Relaxed surfaces of Rh2InSn3 (Fmm2)

Miller indices refer to the conventional cell with roughly a = 9.2 Å, b = 5.7 Å, c = 9.0 Å. A slab's termination, or an adsorbate's site, needn't be the most stable one. Unless it was free, the lattice is the bulk crystal's, which may come from another functional.

A (001) slab (2 In, 4 Rh and 6 Sn atoms), relaxed in RPBE with the first 5 atoms held:
12
Lattice="5.4983 0 0 -2.4874 4.9035 0 0 0 22.0282" pbc="T T F"
Sn 4.197 0.799 10.253
Sn -1.186 4.105 10.253
Sn 1.505 2.452 11.775
Rh 2.749 0 12.557
Rh -1.244 2.452 12.557
Sn 0 0 7.177
Rh 2.749 0 8.112
Rh -1.244 2.452 8.112
In 1.505 2.452 8.286
In 0 0 13.342
Sn 2.834 1.636 14.868
Sn 0.177 3.267 14.868

A (001) slab (2 In, 4 Rh and 6 Sn atoms), relaxed in RPBE with the first 6 atoms held:
12
Lattice="5.4983 0 0 -2.4874 4.9035 0 0 0 22.0282" pbc="T T F"
Sn 0 0 5.927
Rh 2.749 0 6.862
Rh -1.244 2.452 6.862
In 1.505 2.452 7.036
Sn 4.197 0.799 9.003
Sn -1.186 4.105 9.003
Sn 1.505 2.452 10.667
Rh 2.749 0 11.248
Rh -1.244 2.452 11.248
In 0 0 12.11
Sn 2.851 1.626 13.625
Sn 0.16 3.278 13.625

A (001) slab with CO added as an adsorbate (1 C, 2 In, 1 O, 4 Rh and 6 Sn atoms), relaxed in RPBE with the first 6 atoms held:
14
Lattice="5.4983 0 0 -2.4874 4.9035 0 0 0 22.0282" pbc="T T F"
Sn 2.834 1.636 5.911
Sn 0.177 3.267 5.911
In 0 0 7.436
Rh 2.749 0 8.221
Rh -1.244 2.452 8.221
Sn 1.505 2.452 9.003
Sn 4.161 0.792 10.481
Sn -1.158 4.114 10.48
In 1.499 2.449 12.302
Rh 4.24 2.454 12.576
Rh 0.253 4.891 13.061
Sn 5.484 0.011 13.425
C 0.256 4.814 14.928
O 0.255 4.756 16.091

A (001) slab with CO added as an adsorbate (1 C, 2 In, 1 O, 4 Rh and 6 Sn atoms), relaxed in RPBE with the first 6 atoms held:
14
Lattice="5.4983 0 0 -2.4874 4.9035 0 0 0 22.0282" pbc="T T F"
Sn 2.834 1.636 5.911
Sn 0.177 3.267 5.911
In 0 0 7.436
Rh 2.749 0 8.221
Rh -1.244 2.452 8.221
Sn 1.505 2.452 9.003
Sn 4.217 0.787 10.469
Sn -1.189 4.106 10.502
In 1.549 2.424 12.144
Rh -1.234 2.505 12.812
Rh 0.216 4.87 12.814
Sn 5.331 0.101 13.581
C -0.268 3.537 14.27
O -0.056 3.407 15.431

A (001) slab (2 In, 4 Rh and 6 Sn atoms), relaxed in RPBE with the first 6 atoms held:
12
Lattice="5.4983 0 0 -2.4874 4.9035 0 0 0 22.0282" pbc="T T F"
Sn 2.834 1.636 5.911
Sn 0.177 3.267 5.911
In 0 0 7.436
Rh 2.749 0 8.221
Rh -1.244 2.452 8.221
Sn 1.505 2.452 9.003
Sn 4.205 0.794 10.48
Sn -1.195 4.11 10.48
In 1.507 2.451 12.423
Rh -1.243 2.452 12.625
Rh 0.262 4.903 12.622
Sn 5.497 0.002 13.581
